Relaxed crystal structures

EuSe2 (P4/nmm), relaxed in r2SCAN:
{"group": "P4/nmm", "origin": 2, "cell": {"a": 4.09, "c": 8.816}, "sites": [["Eu", "2c", 0.25, 0.25, 0.2867], ["Se", "2a", 0.75, 0.25, 0], ["Se", "2c", 0.25, 0.25, 0.6347]]}
